Relaxed structures from a DFT study of Zr in place of Ti at the head-to-tail 90° domain wall on (101) in tetragonal PbTiO3

They can include metastable forms and reference structures, such as a clean host or a free molecule. Learned potentials proposed many of the starting structures, and made any amorphous part.

The defect with the wall at one place (O156Pb52Ti51Zr), relaxed in r2SCAN+rVV10:
260
Lattice="5.7218 7.7498 0 -5.7218 7.7498 0 3.587 -0.0001 37.0891" pbc="T T T"
O -4.21 5.813 0.413
O 1.511 5.813 0.41
O -4.21 9.688 0.411
O 1.512 9.688 0.411
O -1.336 1.938 0.466
O -1.337 5.813 0.467
O -1.336 9.688 0.466
O -1.337 13.563 0.467
O 0.116 3.876 1.833
O 0.116 7.751 1.833
O 5.838 7.751 1.833
O 0.116 11.625 1.833
Ti -0.074 1.938 2.089
Ti -0.074 5.813 2.089
Ti -0.074 9.688 2.089
Ti -0.073 13.563 2.089
Pb 2.687 3.876 2.217
Pb -3.035 7.751 2.217
Pb 2.687 7.751 2.217
Pb 2.687 11.626 2.217
O 1.468 1.938 3.265
O -1.394 5.813 3.281
O 1.468 5.813 3.265
O 4.327 5.813 3.281
O -1.395 9.688 3.281
O 1.468 9.688 3.265
O 4.327 9.688 3.281
O 1.468 13.563 3.265
O 2.792 3.876 4.68
O -2.93 7.751 4.68
O 2.792 7.751 4.68
O 2.791 11.626 4.68
Ti -3.176 5.813 4.947
Ti 2.546 5.813 4.947
Ti -3.176 9.688 4.947
Ti 2.546 9.688 4.947
Pb -0.432 3.876 5.057
Pb -0.432 7.75 5.057
Pb 5.289 7.75 5.057
Pb -0.433 11.626 5.057
O 1.237 1.938 6.126
O -1.615 5.813 6.118
O 1.237 5.813 6.125
O 4.107 5.813 6.118
O -1.615 9.688 6.118
O 1.237 9.688 6.126
O 4.107 9.688 6.118
O 1.237 13.563 6.126
O -0.303 3.876 7.539
O -0.303 7.75 7.539
O 5.419 7.751 7.539
O -0.303 11.625 7.539
Ti -0.555 1.938 7.8
Ti -0.555 5.813 7.8
Ti -0.555 9.688 7.8
Ti -0.554 13.563 7.8
Pb 2.186 3.876 7.917
Pb -3.536 7.75 7.917
Pb 2.186 7.75 7.917
Pb 2.186 11.626 7.917
O 1.014 1.938 8.971
O -1.863 5.813 8.981
O 1.014 5.813 8.97
O 3.858 5.813 8.98
O -1.864 9.688 8.981
O 1.014 9.688 8.971
O 3.858 9.688 8.981
O 1.014 13.563 8.971
O 2.322 3.875 10.393
O -3.4 7.75 10.393
O 2.321 7.751 10.393
O 2.322 11.626 10.393
Ti 2.082 1.938 10.655
Ti 2.082 5.813 10.655
Ti 2.082 9.688 10.655
Ti 2.082 13.563 10.656
Pb -0.905 3.876 10.764
Pb -0.905 7.75 10.765
Pb 4.817 7.751 10.764
Pb -0.905 11.625 10.764
O 0.765 1.938 11.838
O -2.078 5.813 11.822
O 0.765 5.813 11.837
O 3.644 5.813 11.82
O -2.078 9.688 11.822
O 0.765 9.688 11.838
O 3.644 9.688 11.822
O 0.765 13.563 11.838
O -0.753 3.875 13.23
O -0.753 7.75 13.23
O 4.968 7.75 13.229
O -0.754 11.625 13.229
Ti -0.929 5.813 13.507
Ti 4.792 5.813 13.505
Ti -0.93 9.688 13.506
Ti 4.792 9.688 13.506
Pb 1.814 3.874 13.591
Pb -3.908 7.75 13.591
Pb 1.814 7.752 13.591
Pb 1.814 11.626 13.591
O 0.581 1.936 14.643
O 0.583 5.813 14.64
O 0.581 9.69 14.643
O 0.581 13.563 14.642
O -2.288 5.813 14.703
O 3.431 5.813 14.697
O -2.29 9.687 14.7
O 3.432 9.688 14.7
O 1.98 3.874 16.064
O -3.741 7.75 16.065
O 1.98 7.752 16.064
O 1.981 11.626 16.065
Ti 2.168 1.937 16.324
Ti 2.165 5.813 16.319
Ti 2.168 9.689 16.324
Ti 2.17 13.563 16.324
Pb 5.125 7.75 16.445
Pb -0.596 11.626 16.445
Pb -0.597 3.874 16.45
Pb -0.597 7.752 16.45
O 0.629 1.938 17.499
O -2.233 5.813 17.519
O 0.624 5.813 17.489
O 3.489 5.813 17.508
O -2.229 9.688 17.514
O 0.629 9.688 17.499
O 3.492 9.688 17.514
O 0.628 13.563 17.496
O -0.689 3.874 18.914
O -0.689 7.751 18.914
O 5.03 7.75 18.911
O -0.692 11.625 18.912
Ti -0.445 5.813 19.177
Ti 5.283 5.813 19.175
Ti -0.449 9.692 19.178
Ti 5.273 9.683 19.178
Pb 2.532 3.872 19.284
Pb -3.186 7.744 19.309
Pb 2.532 7.754 19.284
Pb 2.536 11.631 19.308
O 0.876 5.813 20.336
O 3.721 5.813 20.339
O 0.859 1.936 20.365
O -1.993 5.813 20.369
O -2 9.679 20.357
O 0.858 9.689 20.365
O 3.722 9.696 20.358
O 0.865 13.563 20.361
O 2.406 3.868 21.759
O -3.297 7.743 21.786
O 2.406 7.758 21.759
O 2.424 11.632 21.785
Ti 2.665 1.94 22.049
Ti 2.681 5.813 22.017
Ti 2.665 9.686 22.049
Pb -0.07 3.823 22.112
Pb -0.07 7.804 22.112
Ti 2.681 13.563 22.066
Pb 5.646 7.735 22.164
Pb -0.076 11.641 22.164
O 1.12 5.813 23.136
O 1.096 1.915 23.217
O 3.975 5.813 23.215
O -1.758 9.719 23.23
O 1.096 9.711 23.217
O 3.963 9.656 23.23
O 1.111 13.563 23.229
O -1.735 5.812 23.254
O -0.251 3.785 24.62
O 5.495 7.736 24.643
O -0.251 7.841 24.62
O -0.227 11.64 24.642
Zr 0.01 5.813 24.897
Ti 5.748 5.813 24.919
Ti 0.018 9.715 24.915
Ti 5.74 9.661 24.915
Pb 3.013 3.881 25.062
Pb 3.013 7.746 25.062
Pb -2.783 7.799 25.071
Pb 2.939 11.578 25.071
O 1.334 1.921 26.095
O -1.63 5.813 26.143
O 4.201 5.813 26.1
O -1.548 9.705 26.103
O 1.334 9.705 26.096
O 4.174 9.67 26.103
O 1.316 13.563 26.114
O 1.451 5.813 26.215
O 2.878 3.863 27.546
O -2.872 7.757 27.538
O 2.878 7.763 27.546
O 2.85 11.619 27.538
Ti 3.118 1.934 27.802
Ti 3.087 5.813 27.768
Ti 3.118 9.693 27.802
Ti 3.099 13.563 27.811
Pb 0.386 3.872 27.937
Pb 6.068 7.742 27.921
Pb 0.386 7.755 27.937
Pb 0.346 11.635 27.921
O 1.547 1.946 28.968
O -1.309 5.813 28.989
O 1.554 5.813 28.991
O 4.411 5.813 28.962
O -1.295 9.677 28.982
O 1.547 9.68 28.968
O 4.427 9.698 28.982
O 1.525 13.563 28.966
O 0.244 3.877 30.397
O 0.244 7.749 30.397
O 5.961 7.752 30.39
O 0.239 11.624 30.39
Ti 0.497 5.813 30.665
Ti 6.21 5.813 30.655
Ti 0.495 9.69 30.658
Ti 6.217 9.686 30.658
Pb 3.473 3.884 30.762
Pb -2.245 7.749 30.774
Pb 3.473 7.743 30.762
Pb 3.476 11.627 30.774
O 1.806 1.935 31.835
O -1.071 5.813 31.832
O 1.807 5.813 31.845
O 4.645 5.813 31.82
O -1.07 9.687 31.826
O 1.806 9.691 31.835
O 4.652 9.689 31.826
O 1.802 13.563 31.831
O 3.349 3.875 33.249
O 3.349 7.751 33.249
O -2.373 7.75 33.252
O 3.349 11.626 33.252
Ti 3.591 1.94 33.511
Ti 3.586 5.813 33.513
Ti 3.591 9.687 33.511
Ti 3.592 13.563 33.516
Pb 0.855 3.874 33.623
Pb 0.855 7.753 33.623
Pb 6.576 7.75 33.623
Pb 0.855 11.626 33.623
O 2.03 1.938 34.678
O -0.813 5.813 34.699
O 2.031 5.813 34.68
O 4.907 5.813 34.692
O -0.814 9.689 34.694
O 2.029 9.688 34.678
O 4.908 9.687 34.694
O 2.029 13.563 34.678
O 0.711 3.875 36.088
O 0.711 7.751 36.088
O 6.433 7.75 36.087
O 0.711 11.626 36.087
Pb 3.86 3.876 36.448
Ti 0.884 5.813 36.365
Ti 6.607 5.813 36.364
Pb -1.862 7.752 36.448
Pb 3.86 7.75 36.447
Ti 0.885 9.688 36.364
Ti 6.607 9.688 36.364
Pb 3.86 11.624 36.448

The defect with the wall at one place (O156Pb52Ti51Zr), relaxed in r2SCAN+rVV10:
260
Lattice="5.7218 7.7498 0 -5.7218 7.7498 0 2.1353 -0.0001 37.0891" pbc="T T T"
O 1.086 1.936 0.376
O -1.764 5.813 0.43
O 1.084 5.813 0.373
O 3.955 5.813 0.436
O -1.765 9.688 0.433
O 1.086 9.69 0.376
O 3.957 9.688 0.433
O 1.086 13.563 0.375
O -0.314 3.874 1.797
O 5.406 7.75 1.798
O -0.314 7.752 1.797
O -0.315 11.626 1.798
Ti -0.502 1.937 2.057
Ti -0.5 5.813 2.052
Ti -0.502 9.69 2.057
Ti -0.505 13.563 2.057
Pb 2.262 3.875 2.183
Pb -3.46 7.75 2.179
Pb 2.262 7.752 2.183
Pb 2.261 11.627 2.178
O 1.036 1.938 3.232
O -1.824 5.813 3.241
O 1.042 5.813 3.223
O -1.827 9.688 3.247
O 1.036 9.688 3.232
O 3.895 9.689 3.247
O 1.038 13.563 3.229
O 3.898 5.813 3.252
O 2.355 3.875 4.647
O -3.365 7.751 4.645
O 2.355 7.752 4.647
O 2.357 11.626 4.645
Ti -3.618 5.813 4.909
Ti 2.111 5.813 4.91
Ti -3.607 9.684 4.911
Ti 2.114 9.693 4.911
Pb -0.867 3.872 5.018
Pb 4.851 7.745 5.042
Pb -0.867 7.754 5.018
Pb -0.871 11.632 5.042
O 0.807 1.937 6.098
O -2.056 5.813 6.072
O 0.789 5.813 6.069
O 3.659 5.813 6.103
O -2.057 9.697 6.091
O 0.807 9.69 6.098
O 3.665 9.68 6.091
O 0.8 13.563 6.094
O -0.74 3.868 7.493
O 4.964 7.744 7.519
O -0.74 7.758 7.493
O -0.758 11.633 7.519
Pb 1.737 3.823 7.845
Ti -1.015 5.813 7.75
Ti 4.707 5.813 7.799
Pb 1.737 7.804 7.845
Ti -0.998 9.687 7.782
Ti 4.724 9.69 7.782
Pb -3.979 7.736 7.897
Pb 1.742 11.641 7.897
O -2.308 5.813 8.949
O 0.547 5.813 8.87
O 0.57 1.915 8.95
O 3.402 5.813 8.987
O -2.297 9.656 8.963
O 0.57 9.711 8.95
O 3.425 9.72 8.963
O 0.556 13.563 8.963
O 1.919 3.785 10.353
O -3.827 7.736 10.376
O 1.919 7.841 10.353
O 1.894 11.64 10.376
Ti 1.65 1.911 10.648
Zr 1.658 5.813 10.63
Ti 1.65 9.715 10.648
Ti 1.641 13.563 10.652
Pb -1.345 3.881 10.795
Pb -1.345 7.746 10.795
Pb 4.451 7.799 10.804
Pb -1.271 11.578 10.804
O 0.334 1.922 11.829
O -2.533 5.813 11.833
O -2.506 9.67 11.836
O 0.334 9.705 11.829
O 3.216 9.706 11.836
O 0.352 13.563 11.848
O 0.217 5.813 11.948
O 3.298 5.813 11.876
O -1.209 3.863 13.279
O -1.209 7.763 13.279
O 4.542 7.757 13.271
O -1.18 11.619 13.271
Ti -1.417 5.813 13.501
Ti 4.294 5.813 13.543
Ti -1.448 9.693 13.534
Ti 4.274 9.683 13.535
Pb 1.285 3.872 13.67
Pb -4.398 7.741 13.654
Pb 1.284 7.754 13.67
Pb 1.324 11.634 13.654
O 0.124 1.946 14.701
O -2.741 5.813 14.696
O 0.117 5.813 14.724
O 2.98 5.813 14.722
O -2.756 9.699 14.715
O 0.124 9.68 14.701
O 2.966 9.677 14.716
O 0.146 13.563 14.699
O 1.428 3.877 16.13
O 1.428 7.749 16.13
O -4.289 7.752 16.123
O 1.433 11.624 16.123
Ti 1.178 1.936 16.39
Ti 1.175 5.813 16.397
Ti 1.177 9.69 16.39
Ti 1.184 13.563 16.388
Pb -1.801 3.883 16.495
Pb -1.801 7.742 16.495
Pb 3.918 7.749 16.507
Pb -1.804 11.627 16.507
O -0.133 1.935 17.568
O -2.972 5.813 17.553
O -0.134 5.813 17.578
O 2.744 5.813 17.565
O -2.979 9.689 17.559
O -0.133 9.691 17.568
O 2.743 9.687 17.559
O -0.129 13.563 17.564
O -1.675 3.875 18.982
O 4.047 7.75 18.985
O -1.675 7.751 18.982
O -1.675 11.626 18.985
Ti -1.912 5.813 19.246
Ti 3.804 5.813 19.249
Ti -1.917 9.686 19.244
Ti 3.805 9.689 19.244
Pb 0.819 3.873 19.356
Pb 6.541 7.75 19.355
Pb 0.819 7.753 19.356
Pb 0.819 11.626 19.355
O 2.488 1.937 20.427
O -0.357 5.813 20.413
O 2.487 5.813 20.432
O 5.367 5.813 20.411
O -0.356 9.688 20.41
O 2.488 9.689 20.427
O 5.366 9.688 20.41
O 2.489 13.563 20.425
O 0.963 3.875 21.821
O 0.963 7.751 21.821
O 6.685 7.75 21.82
O 0.963 11.625 21.82
Ti 0.789 1.938 22.097
Ti 0.791 5.813 22.098
Ti 0.789 9.688 22.097
Ti 0.789 13.563 22.098
Pb 3.537 3.874 22.181
Pb -2.185 7.75 22.18
Pb 3.537 7.752 22.181
Pb 3.537 11.626 22.18
O 2.297 1.938 23.233
O 2.297 5.813 23.235
O 2.297 9.688 23.233
O 2.298 13.563 23.233
O -0.575 5.813 23.289
O 5.146 5.813 23.289
O -0.576 9.688 23.288
O 5.146 9.688 23.288
O 3.693 3.875 24.655
O -2.029 7.75 24.655
O 3.693 7.75 24.655
O 3.693 11.625 24.655
Ti -1.838 5.813 24.911
Ti 3.883 5.813 24.911
Ti -1.839 9.688 24.912
Ti 3.883 9.688 24.912
Pb 1.123 3.875 25.039
Pb 1.123 7.75 25.039
Pb 6.845 7.75 25.039
Pb 1.123 11.625 25.039
O 2.341 1.938 26.088
O -0.518 5.813 26.104
O 2.341 5.813 26.088
O 5.203 5.813 26.103
O -0.518 9.688 26.103
O 2.341 9.688 26.088
O 5.204 9.688 26.103
O 2.341 13.563 26.087
O 1.017 3.875 27.503
O 1.017 7.75 27.503
O 6.739 7.75 27.502
O 1.017 11.625 27.502
Ti 1.262 1.938 27.769
Ti 1.262 5.813 27.769
Ti 1.262 9.688 27.769
Ti 1.262 13.563 27.769
Pb 4.241 3.875 27.879
Pb -1.481 7.75 27.879
Pb 4.24 7.75 27.879
Pb 4.24 11.625 27.879
O 2.571 1.938 28.948
O -0.299 5.813 28.941
O 2.571 5.813 28.948
O 5.423 5.813 28.941
O -0.299 9.688 28.941
O 2.571 9.688 28.948
O 5.423 9.688 28.941
O 2.571 13.563 28.948
O 4.109 3.875 30.361
O -1.612 7.75 30.361
O 4.109 7.75 30.361
O 4.109 11.625 30.361
Ti -1.361 5.813 30.622
Ti 4.361 5.813 30.622
Ti -1.361 9.688 30.622
Ti 4.361 9.688 30.622
Pb 1.62 3.875 30.739
Pb 1.62 7.75 30.739
Pb 7.341 7.75 30.739
Pb 1.62 11.625 30.739
O 2.792 1.938 31.793
O -0.052 5.813 31.803
O 2.792 5.813 31.793
O 5.669 5.813 31.803
O -0.052 9.688 31.803
O 2.792 9.688 31.793
O 5.669 9.688 31.803
O 2.792 13.563 31.793
O 1.483 3.875 33.215
O 1.483 7.751 33.215
O 7.205 7.75 33.215
O 1.483 11.625 33.215
Ti 1.722 1.938 33.477
Ti 1.722 5.813 33.477
Ti 1.722 9.688 33.477
Ti 1.722 13.563 33.478
Pb 4.709 3.876 33.587
Pb -1.013 7.751 33.586
Pb 4.709 7.75 33.587
Pb 4.709 11.625 33.586
O 0.16 5.813 34.642
O 5.882 5.813 34.644
O 0.16 9.688 34.644
O 5.882 9.688 34.644
O 3.038 1.938 34.661
O 3.039 5.813 34.66
O 3.038 9.688 34.661
O 3.039 13.563 34.66
O 4.556 3.875 36.052
O -1.165 7.75 36.051
O 4.556 7.751 36.052
O 4.557 11.625 36.051
Ti -0.99 5.813 36.327
Ti 4.731 5.813 36.328
Ti -0.99 9.688 36.328
Ti 4.732 9.688 36.328
Pb 1.987 3.875 36.413
Pb 1.987 7.752 36.413
Pb 7.71 7.75 36.414
Pb 1.988 11.626 36.414

The defect with the wall at one place (O156Pb52Ti51Zr), relaxed in r2SCAN+rVV10:
260
Lattice="5.7218 7.7498 0 -5.7218 7.7498 0 3.587 -0.0001 37.0891" pbc="T T T"
O -4.201 5.813 0.403
O 1.521 5.813 0.404
O -4.201 9.688 0.403
O 1.521 9.688 0.403
O -1.328 1.938 0.458
O -1.328 5.813 0.458
O -1.328 9.688 0.458
O -1.328 13.563 0.458
O 0.124 3.876 1.825
O 0.124 7.751 1.825
O 5.846 7.751 1.825
O 0.124 11.626 1.825
Ti -0.065 1.938 2.082
Ti -0.065 5.813 2.082
Ti -0.065 9.688 2.082
Ti -0.065 13.563 2.081
Pb 2.695 3.876 2.209
Pb -3.027 7.751 2.209
Pb 2.695 7.751 2.21
Pb 2.695 11.625 2.209
O 1.476 1.939 3.258
O -1.387 5.813 3.273
O 1.476 5.813 3.258
O 4.336 5.813 3.273
O -1.386 9.688 3.273
O 1.476 9.688 3.258
O 4.335 9.688 3.273
O 1.477 13.563 3.257
O 2.799 3.876 4.673
O -2.923 7.751 4.672
O 2.799 7.75 4.673
O 2.799 11.625 4.672
Ti -3.169 5.813 4.939
Ti 2.553 5.813 4.94
Ti -3.169 9.688 4.94
Ti 2.553 9.688 4.94
Pb 5.296 7.75 5.05
Pb -0.425 11.626 5.05
Pb -0.426 3.876 5.05
Pb -0.426 7.751 5.05
O 1.244 1.939 6.119
O -1.608 5.813 6.111
O 1.244 5.813 6.12
O 4.114 5.813 6.111
O -1.608 9.688 6.111
O 1.244 9.688 6.119
O 4.114 9.688 6.111
O 1.243 13.563 6.117
O -0.297 3.876 7.532
O -0.297 7.751 7.532
O 5.426 7.751 7.532
O -0.296 11.625 7.532
Ti -0.549 1.938 7.793
Ti -0.548 5.813 7.793
Ti -0.549 9.689 7.793
Ti -0.548 13.563 7.793
Pb 2.192 3.877 7.912
Pb 2.192 7.75 7.912
Pb -3.529 7.752 7.909
Pb 2.193 11.624 7.909
O 1.019 1.94 8.965
O -1.859 5.813 8.973
O 1.018 5.813 8.967
O 3.866 5.813 8.976
O -1.858 9.69 8.974
O 1.019 9.687 8.965
O 3.864 9.687 8.974
O 1.022 13.563 8.959
O 2.326 3.877 10.388
O 2.326 7.75 10.388
O -3.394 7.752 10.384
O 2.327 11.624 10.384
Ti 2.087 1.94 10.65
Ti 2.087 9.687 10.65
Ti 2.091 13.563 10.644
Ti 2.086 5.813 10.655
Pb -0.898 3.875 10.754
Pb 4.824 7.748 10.759
Pb -0.898 7.752 10.754
Pb -0.898 11.628 10.759
O 0.771 1.938 11.833
O -2.07 5.813 11.809
O 0.768 5.813 11.837
O 3.646 5.813 11.819
O -2.073 9.688 11.815
O 0.77 9.689 11.833
O 3.649 9.689 11.815
O 0.769 13.563 11.821
O -0.746 3.876 13.221
O -0.746 7.751 13.221
O 4.977 7.752 13.225
O -0.745 11.624 13.225
Ti -0.905 5.813 13.49
Ti 4.808 5.813 13.502
Ti -0.918 9.683 13.495
Ti 4.804 9.693 13.495
Pb 1.839 3.879 13.603
Pb 1.839 7.747 13.603
Pb -3.888 7.753 13.574
Pb 1.834 11.623 13.574
O 0.587 1.94 14.643
O 0.593 5.813 14.641
O 0.587 9.686 14.644
O 0.606 13.563 14.609
O -2.275 5.813 14.678
O 3.455 5.813 14.709
O -2.274 9.698 14.696
O 3.448 9.679 14.696
O -3.736 7.758 16.04
O 1.986 11.619 16.04
O 2.007 3.882 16.065
O 2.007 7.744 16.065
Ti 2.173 1.935 16.328
Ti 2.19 5.813 16.344
Ti 2.173 9.69 16.328
Ti 2.193 13.563 16.29
Pb 5.139 7.814 16.399
Pb -0.583 11.561 16.398
Pb -0.588 3.893 16.451
Pb -0.588 7.733 16.451
O 0.66 13.563 17.423
O 0.636 1.963 17.502
O -2.218 5.813 17.499
O 0.65 5.813 17.513
O 3.51 5.813 17.542
O -2.23 9.655 17.515
O 0.636 9.663 17.502
O 3.492 9.721 17.516
O -0.705 3.891 18.916
O -0.705 7.735 18.916
O 4.994 7.842 18.893
O -0.728 11.534 18.893
Ti -0.462 5.813 19.2
Zr 5.244 5.813 19.172
Ti -0.472 9.66 19.198
Ti 5.25 9.716 19.198
Pb 2.45 3.828 19.344
Pb -3.199 7.744 19.335
Pb 2.45 7.797 19.344
Pb 2.523 11.631 19.335
O 0.849 1.955 20.375
O -2.002 5.813 20.38
O 0.832 5.813 20.393
O 3.611 5.813 20.424
O -2.029 9.67 20.384
O 0.849 9.67 20.375
O 3.693 9.706 20.384
O 0.967 13.563 20.49
O 2.362 3.869 21.816
O -3.331 7.763 21.823
O 2.362 7.757 21.816
O 2.391 11.612 21.823
Ti 2.599 13.563 22.046
Ti 2.629 1.943 22.08
Ti 2.611 5.813 22.088
Ti 2.629 9.683 22.08
Pb -0.143 3.884 22.201
Pb -0.142 7.741 22.201
Pb 5.618 7.753 22.216
Pb -0.104 11.622 22.216
O 1.058 1.93 23.247
O -1.8 5.813 23.241
O 1.037 5.813 23.245
O 1.058 9.696 23.248
O 3.924 5.813 23.268
O -1.785 9.698 23.261
O 3.937 9.677 23.261
O 1.065 13.563 23.269
O -0.252 3.874 24.669
O 5.475 7.749 24.675
O -0.252 7.752 24.669
O -0.246 11.627 24.675
Ti 0 5.813 24.933
Ti 5.729 5.813 24.942
Ti 0.006 9.686 24.936
Ti 5.728 9.69 24.935
Pb -2.741 7.742 25.043
Pb 2.981 11.633 25.043
Pb 2.984 3.877 25.055
Pb 2.984 7.748 25.055
O 1.313 1.941 26.115
O -1.566 5.813 26.099
O 1.309 5.813 26.111
O 4.161 5.813 26.11
O -1.559 9.689 26.104
O 1.313 9.685 26.115
O 4.162 9.686 26.104
O 1.314 13.563 26.124
O 2.859 3.876 27.532
O 2.859 7.75 27.532
O -2.863 7.75 27.528
O 2.858 11.625 27.528
Ti 3.116 1.936 27.789
Ti 3.117 5.813 27.794
Ti 3.116 9.689 27.788
Ti 3.112 13.563 27.79
Pb 0.372 3.876 27.91
Pb 0.372 7.75 27.91
Pb 6.094 7.752 27.911
Pb 0.372 11.623 27.911
O 1.548 1.938 28.961
O -1.3 5.813 28.968
O 1.547 5.813 28.962
O 4.423 5.813 28.975
O -1.3 9.687 28.971
O 1.548 9.688 28.961
O 4.422 9.689 28.971
O 1.549 13.563 28.963
O 0.248 3.876 30.387
O 0.249 7.75 30.387
O 5.97 7.751 30.388
O 0.249 11.625 30.388
Ti 0.504 5.813 30.649
Ti 6.225 5.813 30.65
Ti 0.505 9.687 30.648
Ti 6.227 9.688 30.648
Pb 3.485 3.875 30.765
Pb -2.237 7.75 30.764
Pb 3.485 7.751 30.765
Pb 3.485 11.625 30.764
O 1.815 1.938 31.826
O -1.063 5.813 31.818
O 1.815 5.813 31.827
O 4.659 5.813 31.819
O -1.063 9.687 31.818
O 1.815 9.688 31.826
O 4.659 9.688 31.818
O 1.814 13.563 31.828
O 3.358 3.875 33.243
O -2.364 7.75 33.243
O 3.358 7.75 33.243
O 3.358 11.625 33.243
Ti 3.6 1.938 33.505
Ti 3.6 5.813 33.505
Ti 3.6 9.688 33.505
Ti 3.6 13.563 33.505
Pb 0.864 3.876 33.614
Pb 0.864 7.75 33.615
Pb 6.586 7.751 33.614
Pb 0.864 11.625 33.614
O 2.039 1.938 34.67
O -0.804 5.813 34.687
O 2.039 5.813 34.67
O 4.918 5.813 34.688
O -0.804 9.688 34.687
O 2.039 9.688 34.67
O 4.918 9.688 34.687
O 2.039 13.563 34.67
O 0.72 3.876 36.08
O 0.72 7.75 36.079
O 6.442 7.75 36.08
O 0.72 11.625 36.08
Pb 3.869 3.876 36.441
Ti 0.894 5.813 36.356
Ti 6.616 5.813 36.356
Pb -1.853 7.751 36.44
Pb 3.869 7.751 36.441
Ti 0.894 9.688 36.356
Ti 6.616 9.688 36.356
Pb 3.869 11.626 36.441
